Relaxed crystal structures

Zr2Co3Ni4 (Fmmm), relaxed in r2SCAN:
{"group": "Fmmm", "cell": {"a": 4.593, "b": 8.238, "c": 12.201}, "sites": [["Zr", "8i", 0, 0, 0.3629], ["Co", "4a", 0, 0, 0], ["Co", "8e", 0.25, 0.25, 0], ["Ni", "16m", 0, 0.166, 0.1722]]}
